Relaxed point defects in Ti4Ni2P3 (Amm2)

Each is one defect in a periodic cell, named by the atoms that it adds and removes. Nearby atoms may have rearranged, and its site needn't be the most stable one. Unless it was free, the lattice is the bulk crystal's, which may come from another functional.

One interstitial F atom (FNi16P24Ti32), relaxed in r2SCAN with the lattice free:
73
Lattice="6.9511 -0.0052 6.3377 6.9511 0.0052 -6.3377 0 10.8268 -0.0088" pbc="T T T"
P 6.961 5.416 -5.653
F 6.961 0.629 -4.82
Ti 5.146 0.01 -4.199
Ti 8.776 0.01 -4.199
Ti 6.961 2.353 -3.858
Ti 6.961 8.55 -3.921
Ti 6.961 5.461 -3.188
P 5.227 3.621 -2.664
P 8.696 3.621 -2.664
P 5.208 7.25 -2.662
P 8.714 7.25 -2.662
P 3.481 10.827 -2.477
P 10.441 10.827 -2.477
P 6.961 10.693 -2.387
Ni 5.268 1.365 -1.845
Ni 8.655 1.365 -1.845
Ni 5.184 9.425 -1.816
Ni 8.738 9.425 -1.816
Ti 1.755 5.413 -1.007
Ti 5.237 5.437 -1.006
Ti 8.685 5.437 -1.006
Ti 12.168 5.413 -1.007
Ti 3.545 3.232 -0.784
Ti 6.961 3.219 -0.766
Ti 10.378 3.232 -0.784
Ti 3.488 7.622 -0.763
Ti 6.961 7.65 -0.77
Ti 10.435 7.622 -0.763
Ti 3.488 10.812 -0.031
Ti 6.961 10.82 0.004
Ti 10.434 10.812 -0.031
P 1.873 1.958 0.408
P 12.05 1.958 0.408
P 5.238 1.839 0.497
P 8.684 1.839 0.497
P 1.786 8.952 0.523
P 5.22 8.989 0.512
P 8.702 8.989 0.512
P 12.137 8.952 0.523
P 3.506 5.429 0.685
P 6.961 5.428 0.696
P 10.417 5.429 0.685
Ni 5.227 4.044 1.349
Ni 8.695 4.044 1.349
Ni 1.749 6.781 1.341
Ni 12.174 6.781 1.341
Ni 1.764 4.096 1.362
Ni 12.159 4.096 1.362
Ni 5.233 6.802 1.353
Ni 8.689 6.802 1.353
Ti 5.197 0.007 2.156
Ti 8.725 0.007 2.156
Ti 3.472 2.23 2.408
Ti 6.961 2.229 2.4
Ti 10.451 2.23 2.408
Ti 3.498 8.6 2.406
Ti 6.961 8.617 2.405
Ti 10.424 8.6 2.406
Ti 3.488 5.426 3.148
Ti 10.434 5.426 3.148
Ti 6.961 5.401 3.154
P 5.219 3.587 3.664
P 8.704 3.587 3.664
P 5.229 7.237 3.674
P 8.693 7.237 3.674
P 6.961 0.028 3.804
Ni 5.191 1.395 4.486
Ni 8.731 1.395 4.486
Ni 5.211 9.423 4.478
Ni 8.712 9.423 4.478
Ti 6.961 3.188 5.586
Ti 6.961 7.61 5.557
Ti 6.961 10.502 6.155
